Relaxed structures: P-3m1 MgBr2(0001) on P3121 GeO2(10-10)

9 cells of MgBr2(0001) on 4 of GeO2(10-10), with [2-1-10] along [0001]; the film is strained by −0.8% and −1.5% in the plane and +1.1% along its normal. The learned potential PET-MAD placed the film on the substrate, for up to three pairs of terminations. DFT then relaxed up to 6 Å on each side of the interface, with the rest of the substrate held and the rest of the film rigid, and the same atoms of each slab alone.

The interface (54 Br, 60 Ge, 27 Mg and 120 O atoms), relaxed in r2SCAN+rVV10:
261
Lattice="0 11.3015 0 -9.855 -5.6507 0 0 0 51.84" pbc="T T F"
O -5.864 -2.372 6.542
O -5.864 3.279 6.542
O -0.936 3.279 6.542
O -0.936 8.929 6.542
O -6.414 0.476 6.576
O -1.487 0.476 6.576
O -6.414 6.126 6.576
O -1.487 6.126 6.576
Ge -6.486 -1.034 7.465
Ge -5.712 1.817 7.479
Ge -0.784 1.817 7.479
Ge -6.486 4.616 7.465
Ge -1.559 4.616 7.465
Ge -5.712 7.468 7.479
Ge -0.784 7.468 7.479
Ge -1.559 10.267 7.465
O -8.991 -4.275 7.828
O -8.991 1.375 7.828
O -4.063 1.375 7.828
O -4.063 7.026 7.828
O -8.134 -1.33 7.956
O -3.207 -1.33 7.956
O -8.134 4.321 7.956
O -3.207 4.321 7.956
Ge -8.94 -0.074 8.843
Ge -4.013 -0.074 8.843
Ge -8.94 5.577 8.843
Ge -4.013 5.577 8.843
O -6.394 -3.424 9.018
O -5.634 -0.683 8.998
O -6.394 2.227 9.018
O -1.467 2.227 9.018
O -5.634 4.967 8.998
O -0.706 4.967 8.998
O -1.467 7.878 9.018
O -0.706 10.618 8.998
O -8.238 0.401 10.348
O -3.311 0.401 10.348
O -8.238 6.052 10.348
O -3.311 6.052 10.348
Ge -7.2 -3.846 10.5
Ge -7.2 1.804 10.5
Ge -2.273 1.804 10.5
Ge -2.273 7.455 10.5
O -8.148 -2.429 10.847
O -8.148 3.222 10.847
O -3.22 3.222 10.847
O -3.22 8.872 10.847
O -6.095 1.395 11.802
O -1.168 1.395 11.802
O -6.095 7.046 11.802
O -1.168 7.046 11.802
O -5.486 -1.395 12.153
O -5.486 4.255 12.153
O -0.559 4.255 12.153
O -0.559 9.906 12.153
Ge -8.755 -1.884 12.388
Ge -3.827 -1.884 12.388
Ge -8.755 3.767 12.388
Ge -3.827 3.767 12.388
Ge -6.291 0 12.844
Ge -1.364 0 12.844
Ge -6.291 5.651 12.844
Ge -1.364 5.651 12.844
O -7.95 -0.488 13.079
O -3.022 -0.488 13.079
O -7.95 5.162 13.079
O -3.022 5.162 13.079
O -8.559 -3.279 13.43
O -8.559 2.372 13.43
O -3.632 2.372 13.43
O -3.632 8.023 13.43
O -5.665 0.488 14.398
O -0.737 0.488 14.398
O -5.665 6.139 14.398
O -0.737 6.139 14.398
Ge -9.591 -3.767 14.75
Ge -9.591 1.884 14.75
Ge -4.664 1.884 14.75
Ge -4.664 7.534 14.75
O -5.665 -2.372 15.101
O -5.665 3.279 15.101
O -0.737 3.279 15.101
O -0.737 8.93 15.101
O -8.559 -4.255 16.069
O -8.559 1.395 16.069
O -3.632 1.395 16.069
O -3.632 7.046 16.069
O -7.95 -1.395 16.421
O -3.022 -1.395 16.421
O -7.95 4.255 16.421
O -3.022 4.255 16.421
Ge -6.291 -1.884 16.655
Ge -6.291 3.767 16.655
Ge -1.364 3.767 16.655
Ge -1.364 9.418 16.655
Ge -8.755 0 17.112
Ge -3.827 0 17.112
Ge -8.755 5.651 17.112
Ge -3.827 5.651 17.112
O -5.486 -0.488 17.346
O -5.486 5.163 17.346
O -0.559 5.162 17.346
O -0.559 10.813 17.346
O -6.095 -3.279 17.698
O -6.095 2.372 17.698
O -1.168 2.372 17.698
O -1.168 8.023 17.698
O -8.129 0.488 18.665
O -3.201 0.488 18.665
O -8.129 6.139 18.665
O -3.201 6.139 18.665
Ge -7.128 -3.767 19.017
Ge -7.128 1.884 19.017
Ge -2.2 1.884 19.017
Ge -2.2 7.534 19.017
O -8.129 -2.372 19.369
O -8.129 3.279 19.369
O -3.201 3.279 19.369
O -3.201 8.93 19.369
O -6.095 1.395 20.336
O -1.168 1.395 20.336
O -6.095 7.046 20.336
O -1.168 7.046 20.336
O -5.486 -1.395 20.688
O -5.486 4.255 20.688
O -0.559 4.255 20.688
O -0.559 9.906 20.688
Ge -8.755 -1.884 20.922
Ge -3.827 -1.884 20.922
Ge -8.755 3.767 20.922
Ge -3.827 3.767 20.922
Ge -6.284 0.027 21.399
Ge -1.366 0.009 21.373
Ge -6.285 5.677 21.399
Ge -1.369 5.659 21.371
O -7.931 -0.507 21.628
O -3.015 -0.516 21.628
O -7.931 5.142 21.634
O -3.019 5.135 21.63
O -8.567 -3.284 21.945
O -3.564 2.293 21.886
O -8.561 2.357 21.933
O -3.573 7.947 21.892
O -0.836 0.6 22.912
O -5.743 0.661 22.938
O -0.841 6.243 22.907
O -5.751 6.311 22.943
Ge -9.561 -3.769 23.283
Ge -4.358 1.685 23.34
Ge -9.545 1.86 23.275
Ge -4.374 7.352 23.347
O -0.511 3.319 23.913
O -0.517 8.94 23.884
O -4.792 -2.384 24.085
O -4.765 3.254 24.081
O -3.47 0.499 24.316
O -3.495 6.164 24.332
O -8.558 -4.534 24.475
O -8.567 1.045 24.451
Ge -3.955 -1.087 24.981
Ge -3.973 4.572 24.977
O -7.778 3.499 25.586
Ge -0.855 3.674 25.61
Ge -0.836 9.306 25.58
O -2.609 3.817 25.744
O -2.6 9.395 25.699
O -7.643 -2.267 26.017
Ge -9.2 -4.714 26.094
Ge -9.148 0.929 26.094
Ge -6.915 4.777 26.147
O -5.126 -0.572 26.209
O -5.202 5.035 26.181
O -0.41 10.853 26.231
O -0.314 5.166 26.306
Ge -6.821 -0.898 26.394
O -0.401 2.255 26.56
O -0.326 7.923 26.565
O -7.62 0.578 26.923
O -7.7 6.139 26.932
Br -6.052 -0.89 29.483
Br -2.726 1.013 29.477
Br -6.051 2.913 29.467
Br -2.725 4.786 29.496
Br -2.73 8.548 29.503
Br -9.287 -2.747 29.56
Br -9.348 1.018 29.578
Br -9.315 4.771 29.556
Br -6.006 6.671 29.555
Mg -3.806 -0.869 30.994
Mg -7.146 1.031 31.019
Mg -0.554 1.019 31.04
Mg -3.833 2.903 30.975
Mg -3.827 6.664 31.032
Mg -7.131 -2.774 31.077
Mg -7.12 4.788 31.054
Mg -0.565 4.77 31.067
Mg -0.572 8.557 31.071
Br -4.924 -2.728 32.541
Br -4.942 1.013 32.486
Br -4.923 4.762 32.542
Br -8.224 -4.646 32.587
Br -8.207 -0.859 32.565
Br -1.663 -0.856 32.565
Br -8.212 2.898 32.566
Br -1.671 2.889 32.554
Br -1.666 6.664 32.578
Br -9.327 -2.752 35.836
Br -6.042 -0.868 35.836
Br -9.327 1.015 35.836
Br -2.757 1.015 35.836
Br -6.042 2.899 35.836
Br -9.327 4.782 35.836
Br -2.757 4.782 35.836
Br -6.042 6.666 35.836
Br -2.757 8.55 35.836
Mg -7.137 -2.752 37.349
Mg -3.852 -0.868 37.349
Mg -7.137 1.015 37.349
Mg -0.567 1.015 37.349
Mg -3.852 2.899 37.349
Mg -7.137 4.782 37.349
Mg -0.567 4.782 37.349
Mg -3.852 6.666 37.349
Mg -0.567 8.55 37.349
Br -8.232 -4.635 38.863
Br -4.947 -2.752 38.863
Br -8.232 -0.868 38.863
Br -1.662 -0.868 38.863
Br -4.947 1.015 38.863
Br -8.232 2.899 38.863
Br -1.662 2.899 38.863
Br -4.947 4.782 38.863
Br -1.662 6.666 38.863
Br -9.331 -2.757 42.171
Br -6.046 -0.873 42.171
Br -9.331 1.01 42.171
Br -2.761 1.01 42.171
Br -6.046 2.894 42.171
Br -9.331 4.778 42.171
Br -2.761 4.777 42.171
Br -6.046 6.661 42.171
Br -2.761 8.545 42.171
Mg -7.145 -2.756 43.684
Mg -3.86 -0.873 43.684
Mg -7.145 1.011 43.684
Mg -0.575 1.011 43.684
Mg -3.86 2.894 43.684
Mg -7.145 4.778 43.684
Mg -0.575 4.778 43.684
Mg -3.86 6.661 43.684
Mg -0.575 8.545 43.684
Br -8.239 -4.64 45.204
Br -4.954 -2.756 45.204
Br -8.239 -0.873 45.204
Br -1.669 -0.873 45.204
Br -4.954 1.011 45.204
Br -8.239 2.894 45.204
Br -1.669 2.894 45.204
Br -4.954 4.778 45.204
Br -1.669 6.661 45.204

The strained slab of P-3m1 MgBr2(0001) alone (54 Br and 27 Mg atoms), relaxed in r2SCAN+rVV10:
81
Lattice="0 11.3015 0 -9.855 -5.6507 0 0 0 28.8" pbc="T T F"
Br -9.365 -2.731 6.552
Br -6.08 -0.847 6.553
Br -9.366 1.036 6.552
Br -2.795 1.036 6.552
Br -6.08 2.919 6.553
Br -9.366 4.804 6.552
Br -2.795 4.803 6.553
Br -6.08 6.687 6.553
Br -2.796 8.571 6.552
Mg -7.178 -2.728 8.073
Mg -3.893 -0.845 8.073
Mg -7.179 1.039 8.073
Mg -0.609 1.039 8.072
Mg -3.893 2.923 8.072
Mg -7.178 4.806 8.073
Mg -0.608 4.806 8.073
Mg -3.893 6.689 8.073
Mg -0.609 8.574 8.072
Br -8.274 -4.614 9.585
Br -4.988 -2.731 9.585
Br -8.273 -0.847 9.585
Br -1.704 -0.846 9.585
Br -4.989 1.037 9.585
Br -8.274 2.92 9.585
Br -1.704 2.92 9.585
Br -4.989 4.804 9.585
Br -1.704 6.687 9.585
Br -9.375 -2.729 12.881
Br -6.09 -0.846 12.881
Br -9.375 1.038 12.881
Br -2.805 1.038 12.881
Br -6.09 2.922 12.881
Br -9.375 4.805 12.881
Br -2.805 4.805 12.881
Br -6.09 6.689 12.881
Br -2.805 8.572 12.881
Mg -7.185 -2.729 14.394
Mg -3.9 -0.846 14.394
Mg -7.185 1.038 14.394
Mg -0.615 1.038 14.394
Mg -3.9 2.922 14.394
Mg -7.185 4.805 14.394
Mg -0.615 4.805 14.394
Mg -3.9 6.689 14.394
Mg -0.615 8.572 14.394
Br -8.28 -4.613 15.907
Br -4.995 -2.729 15.907
Br -8.28 -0.846 15.907
Br -1.71 -0.846 15.907
Br -4.995 1.038 15.907
Br -8.28 2.922 15.907
Br -1.71 2.922 15.907
Br -4.995 4.805 15.907
Br -1.71 6.689 15.907
Br -9.378 -2.734 19.215
Br -6.093 -0.851 19.215
Br -9.378 1.033 19.215
Br -2.808 1.033 19.215
Br -6.093 2.917 19.215
Br -9.378 4.8 19.215
Br -2.808 4.8 19.215
Br -6.093 6.684 19.215
Br -2.808 8.567 19.215
Mg -7.192 -2.734 20.728
Mg -3.907 -0.85 20.728
Mg -7.192 1.033 20.728
Mg -0.622 1.034 20.728
Mg -3.907 2.917 20.728
Mg -7.192 4.801 20.728
Mg -0.622 4.801 20.728
Mg -3.907 6.684 20.728
Mg -0.622 8.568 20.728
Br -8.286 -4.617 22.248
Br -5.001 -2.734 22.248
Br -8.286 -0.85 22.248
Br -1.716 -0.85 22.248
Br -5.001 1.033 22.248
Br -8.286 2.917 22.248
Br -1.716 2.917 22.248
Br -5.001 4.801 22.248
Br -1.716 6.684 22.248

The interface (54 Br, 60 Ge, 27 Mg and 120 O atoms), relaxed in r2SCAN+rVV10:
261
Lattice="0 11.3015 0 -9.855 -5.6507 0 0 0 51.84" pbc="T T F"
O -8.572 -3.895 6.66
O -8.572 1.756 6.66
O -3.645 1.756 6.66
O -3.645 7.406 6.66
O -7.975 -1.209 7.064
O -3.048 -1.209 7.064
O -7.975 4.442 7.064
O -3.048 4.441 7.064
Ge -8.735 0.377 7.541
Ge -3.807 0.377 7.541
Ge -8.735 6.028 7.541
Ge -3.807 6.028 7.541
Ge -6.495 -1.569 7.801
Ge -6.495 4.082 7.801
Ge -1.567 4.082 7.801
Ge -1.567 9.733 7.801
O -5.455 -0.241 7.914
O -0.527 -0.241 7.914
O -5.455 5.41 7.914
O -0.527 5.41 7.914
O -6.064 -3.065 8.494
O -6.064 2.586 8.494
O -1.136 2.586 8.494
O -1.136 8.236 8.494
O -8.028 0.457 9.217
O -3.101 0.457 9.217
O -8.028 6.108 9.217
O -3.101 6.108 9.217
Ge -7.145 -3.789 9.711
Ge -7.145 1.862 9.711
Ge -2.217 1.862 9.711
Ge -2.217 7.513 9.711
O -8.128 -2.382 10.076
O -8.128 3.269 10.076
O -3.201 3.269 10.076
O -3.201 8.92 10.076
O -6.102 1.383 11.022
O -1.175 1.383 11.022
O -6.102 7.033 11.022
O -1.175 7.033 11.022
O -5.481 -1.386 11.379
O -5.481 4.265 11.379
O -0.553 4.265 11.379
O -0.553 9.915 11.379
Ge -8.756 -1.884 11.627
Ge -3.828 -1.884 11.627
Ge -8.756 3.767 11.627
Ge -3.828 3.767 11.627
Ge -6.291 0 12.077
Ge -1.364 0 12.077
Ge -6.291 5.651 12.077
Ge -1.364 5.651 12.077
O -7.95 -0.488 12.311
O -3.022 -0.488 12.311
O -7.95 5.162 12.311
O -3.022 5.162 12.311
O -8.559 -3.279 12.663
O -8.559 2.372 12.663
O -3.632 2.372 12.663
O -3.632 8.023 12.663
O -5.665 0.488 13.631
O -0.737 0.488 13.631
O -5.665 6.139 13.631
O -0.737 6.139 13.631
Ge -9.591 -3.767 13.982
Ge -9.591 1.884 13.982
Ge -4.664 1.884 13.982
Ge -4.664 7.534 13.982
O -5.665 -2.372 14.334
O -5.665 3.279 14.334
O -0.737 3.279 14.334
O -0.737 8.93 14.334
O -8.559 -4.255 15.302
O -8.559 1.395 15.302
O -3.632 1.395 15.302
O -3.632 7.046 15.302
O -7.95 -1.395 15.654
O -3.022 -1.395 15.654
O -7.95 4.255 15.654
O -3.022 4.255 15.654
Ge -6.291 -1.884 15.888
Ge -6.291 3.767 15.888
Ge -1.364 3.767 15.888
Ge -1.364 9.418 15.888
Ge -8.755 0 16.344
Ge -3.827 0 16.344
Ge -8.755 5.651 16.344
Ge -3.827 5.651 16.344
O -5.486 -0.488 16.579
O -5.486 5.163 16.579
O -0.559 5.162 16.579
O -0.559 10.813 16.579
O -6.095 -3.279 16.93
O -6.095 2.372 16.93
O -1.168 2.372 16.93
O -1.168 8.023 16.93
O -8.129 0.488 17.898
O -3.201 0.488 17.898
O -8.129 6.139 17.898
O -3.201 6.139 17.898
Ge -7.128 -3.767 18.25
Ge -7.128 1.884 18.25
Ge -2.2 1.884 18.25
Ge -2.2 7.534 18.25
O -8.129 -2.372 18.602
O -8.129 3.279 18.602
O -3.201 3.279 18.602
O -3.201 8.93 18.602
O -6.095 1.395 19.569
O -1.168 1.395 19.569
O -6.095 7.046 19.569
O -1.168 7.046 19.569
O -5.486 -1.395 19.921
O -5.486 4.255 19.921
O -0.559 4.255 19.921
O -0.559 9.906 19.921
Ge -8.755 -1.884 20.155
Ge -3.827 -1.884 20.155
Ge -8.755 3.767 20.155
Ge -3.827 3.767 20.155
Ge -6.291 0 20.612
Ge -1.364 0 20.612
Ge -6.291 5.651 20.612
Ge -1.364 5.651 20.612
O -7.95 -0.488 20.846
O -3.022 -0.488 20.846
O -7.95 5.162 20.846
O -3.022 5.162 20.846
O -8.559 -3.279 21.198
O -8.559 2.372 21.198
O -3.632 2.372 21.198
O -3.632 8.023 21.198
O -5.672 0.516 22.159
O -0.747 0.516 22.161
O -5.679 6.164 22.161
O -0.752 6.166 22.162
Ge -9.655 -3.708 22.498
Ge -9.658 1.943 22.491
Ge -4.729 1.945 22.5
Ge -4.733 7.592 22.491
O -5.782 -2.3 22.646
O -0.848 3.355 22.635
O -0.838 9.017 22.613
O -5.777 3.355 22.657
O -3.903 7.191 23.95
O -8.835 -4.082 23.972
O -8.09 -1.21 24.008
O -3.163 -1.201 23.959
O -8.82 1.561 23.951
O -3.918 1.558 23.977
O -3.164 4.43 23.999
O -8.081 4.455 24.005
Ge -1.531 9.51 24.12
Ge -6.463 -1.817 24.164
Ge -6.456 3.845 24.174
Ge -1.53 3.839 24.151
O -0.737 10.76 25.036
O -5.653 -0.562 25.062
O -5.643 5.09 25.085
O -0.73 5.089 25.061
O -1.548 8.051 25.127
O -6.498 -3.261 25.19
O -6.51 2.407 25.207
O -1.56 2.389 25.171
Ge -8.154 -3.697 25.545
Ge -8.941 -0.855 25.527
Ge -3.999 -0.855 25.488
Ge -8.17 1.962 25.53
Ge -3.211 1.951 25.537
Ge -8.954 4.802 25.513
Ge -3.994 4.792 25.529
Ge -3.193 7.598 25.498
O -8.84 -2.353 26.439
O -8.336 0.493 26.443
O -3.366 0.465 26.429
O -8.891 3.295 26.409
O -3.894 3.292 26.439
O -8.332 6.129 26.45
O -3.34 6.133 26.423
O -3.894 8.937 26.377
Br -0.962 -0.262 29.421
Br -0.972 3.508 29.431
Br -0.966 7.269 29.422
Br -7.504 -4.014 29.481
Br -4.258 -2.139 29.517
Br -7.506 -0.275 29.499
Br -4.254 1.618 29.491
Br -7.503 3.502 29.469
Br -4.26 5.384 29.487
Mg -9.716 -4.027 30.948
Mg -9.715 3.504 30.94
Mg -6.431 -2.144 31.044
Mg -9.718 -0.264 30.959
Mg -3.147 -0.26 30.995
Mg -6.429 1.62 31.018
Mg -3.151 3.502 30.986
Mg -6.432 5.388 31.008
Mg -3.145 7.273 30.988
Br -8.645 -2.15 32.501
Br -5.329 -0.255 32.542
Br -8.638 1.625 32.486
Br -2.035 1.621 32.487
Br -5.332 3.505 32.525
Br -8.635 5.387 32.479
Br -2.043 5.389 32.487
Br -5.329 7.264 32.531
Br -2.03 9.155 32.487
Br -7.521 -4.033 35.781
Br -4.236 -2.149 35.781
Br -7.521 -0.266 35.781
Br -0.951 -0.266 35.781
Br -4.236 1.618 35.781
Br -7.521 3.502 35.781
Br -0.951 3.502 35.781
Br -4.236 5.385 35.781
Br -0.951 7.269 35.781
Mg -9.711 -4.033 37.295
Mg -6.426 -2.149 37.295
Mg -9.711 -0.266 37.295
Mg -3.141 -0.266 37.295
Mg -6.426 1.618 37.295
Mg -9.711 3.502 37.295
Mg -3.141 3.502 37.295
Mg -6.426 5.385 37.295
Mg -3.141 7.269 37.295
Br -8.616 -2.149 38.808
Br -5.331 -0.265 38.808
Br -8.616 1.618 38.808
Br -2.046 1.618 38.808
Br -5.331 3.502 38.808
Br -8.616 5.385 38.808
Br -2.046 5.385 38.808
Br -5.331 7.269 38.808
Br -2.046 9.152 38.808
Br -7.518 -4.038 42.116
Br -4.233 -2.154 42.116
Br -7.518 -0.271 42.116
Br -0.948 -0.271 42.116
Br -4.233 1.613 42.116
Br -7.518 3.497 42.116
Br -0.948 3.497 42.116
Br -4.233 5.38 42.116
Br -0.948 7.264 42.116
Mg -9.703 -4.037 43.629
Mg -6.418 -2.154 43.629
Mg -9.703 -0.27 43.629
Mg -3.134 -0.27 43.629
Mg -6.418 1.613 43.629
Mg -9.703 3.497 43.629
Mg -3.134 3.497 43.629
Mg -6.418 5.381 43.629
Mg -3.134 7.264 43.629
Br -8.609 -2.154 45.149
Br -5.324 -0.27 45.149
Br -8.609 1.613 45.149
Br -2.039 1.613 45.149
Br -5.324 3.497 45.149
Br -8.609 5.381 45.149
Br -2.039 5.381 45.149
Br -5.324 7.264 45.149
Br -2.039 9.148 45.149
